Relaxed structures: Sr3SbBr3

One point defect at a time was put into Sr3SbBr3: Sb-on-Br antisite; Sr vacancy; Sb vacancy. The perfect cell has 28 atoms. Its lattice was held, and the atoms relaxed.

Sr3SbBr3 (Pm-3m), relaxed in vdW-DF-cx (SIESTA):
{"group": "Pm-3m", "cell": {"a": 6.384}, "sites": [["Br", "3d", 0, 0, 0.5], ["Sb", "1b", 0.5, 0.5, 0.5], ["Sr", "3c", 0, 0.5, 0.5]]}

A neutral Sb-on-Br antisite in Sr3SbBr3 (Pm-3m), 28-atom cell, spin-polarized, relaxed in r2SCAN (VASP):
{"group": "I4/mmm", "cell": {"a": 12.869, "c": 12.869}, "sites": [["Br", "2a", 0, 0, 0], ["Br", "4c", 0, 0.5, 0], ["Br", "16n", 0, 0.254, 0.2483], ["Sb", "2b", 0, 0, 0.5], ["Sb", "8h", 0.2492, 0.2492, 0], ["Sr", "8f", 0.25, 0.25, 0.25], ["Sr", "8i", 0, 0.249, 0], ["Sr", "8j", 0, 0.2573, 0.5]]}

A neutral Sb-on-Br antisite in Sr3SbBr3 (Pm-3m), 28-atom cell, spin-polarized, relaxed in PBEsol (Quantum ESPRESSO):
{"group": "I4/mmm", "cell": {"a": 12.689, "c": 12.689}, "sites": [["Br", "2a", 0, 0, 0], ["Br", "4c", 0, 0.5, 0], ["Br", "16n", 0, 0.2536, 0.2483], ["Sb", "2b", 0, 0, 0.5], ["Sb", "8h", 0.2494, 0.2494, 0], ["Sr", "8f", 0.25, 0.25, 0.25], ["Sr", "8i", 0, 0.2488, 0], ["Sr", "8j", 0, 0.2575, 0.5]]}

A neutral Sb-on-Br antisite in Sr3SbBr3 (Pm-3m), 28-atom cell, spin-polarized, relaxed in vdW-DF-cx (SIESTA):
{"group": "I4/mmm", "cell": {"a": 12.768, "c": 12.768}, "sites": [["Br", "2a", 0, 0, 0], ["Br", "4c", 0, 0.5, 0], ["Br", "16n", 0, 0.2538, 0.2485], ["Sb", "2b", 0, 0, 0.5], ["Sb", "8h", 0.2492, 0.2492, 0], ["Sr", "8f", 0.25, 0.25, 0.25], ["Sr", "8i", 0, 0.2491, 0], ["Sr", "8j", 0, 0.2565, 0.5]]}

A neutral Sr vacancy in Sr3SbBr3 (Pm-3m), 28-atom cell, relaxed in r2SCAN (VASP):
{"group": "I4/mmm", "cell": {"a": 12.869, "c": 12.869}, "sites": [["Br", "8f", 0.25, 0.25, 0.25], ["Br", "8i", 0, 0.2616, 0], ["Br", "8j", 0, 0.2477, 0.5], ["Sb", "4d", 0, 0.5, 0.25], ["Sb", "4e", 0, 0, 0.2526], ["Sr", "2b", 0, 0, 0.5], ["Sr", "4c", 0, 0.5, 0], ["Sr", "16n", 0, 0.2501, 0.2415]]}

A neutral Sr vacancy in Sr3SbBr3 (Pm-3m), 28-atom cell, relaxed in PBEsol (Quantum ESPRESSO):
{"group": "I4/mmm", "cell": {"a": 12.689, "c": 12.689}, "sites": [["Br", "8f", 0.25, 0.25, 0.25], ["Br", "8i", 0, 0.2617, 0], ["Br", "8j", 0, 0.2479, 0.5], ["Sb", "4d", 0, 0.5, 0.25], ["Sb", "4e", 0, 0, 0.2517], ["Sr", "2b", 0, 0, 0.5], ["Sr", "4c", 0, 0.5, 0], ["Sr", "16n", 0, 0.2499, 0.2418]]}

A neutral Sr vacancy in Sr3SbBr3 (Pm-3m), 28-atom cell, relaxed in vdW-DF-cx (SIESTA):
{"group": "I4/mmm", "cell": {"a": 12.768, "c": 12.768}, "sites": [["Br", "8f", 0.25, 0.25, 0.25], ["Br", "8i", 0, 0.2603, 0], ["Br", "8j", 0, 0.2479, 0.5], ["Sb", "4d", 0, 0.5, 0.25], ["Sb", "4e", 0, 0, 0.2514], ["Sr", "2b", 0, 0, 0.5], ["Sr", "4c", 0, 0.5, 0], ["Sr", "16n", 0, 0.2498, 0.2421]]}

A neutral Sb vacancy in Sr3SbBr3 (Pm-3m), 28-atom cell, relaxed in r2SCAN (VASP):
{"group": "Im-3m", "cell": {"a": 12.869}, "sites": [["Br", "24h", 0, 0.2473, 0.2473], ["Sb", "6b", 0, 0, 0.5], ["Sr", "12d", 0, 0.25, 0.5], ["Sr", "12e", 0, 0, 0.2488]]}

A neutral Sb vacancy in Sr3SbBr3 (Pm-3m), 28-atom cell, relaxed in PBEsol (Quantum ESPRESSO):
{"group": "Im-3m", "cell": {"a": 12.689}, "sites": [["Br", "24h", 0, 0.2474, 0.2474], ["Sb", "6b", 0, 0, 0.5], ["Sr", "12d", 0, 0.25, 0.5], ["Sr", "12e", 0, 0, 0.2485]]}

A neutral Sb vacancy in Sr3SbBr3 (Pm-3m), 28-atom cell, relaxed in vdW-DF-cx (SIESTA):
{"group": "Im-3m", "cell": {"a": 12.768}, "sites": [["Br", "24h", 0, 0.2482, 0.2482], ["Sb", "6b", 0, 0, 0.5], ["Sr", "12d", 0, 0.25, 0.5], ["Sr", "12e", 0, 0, 0.2452]]}
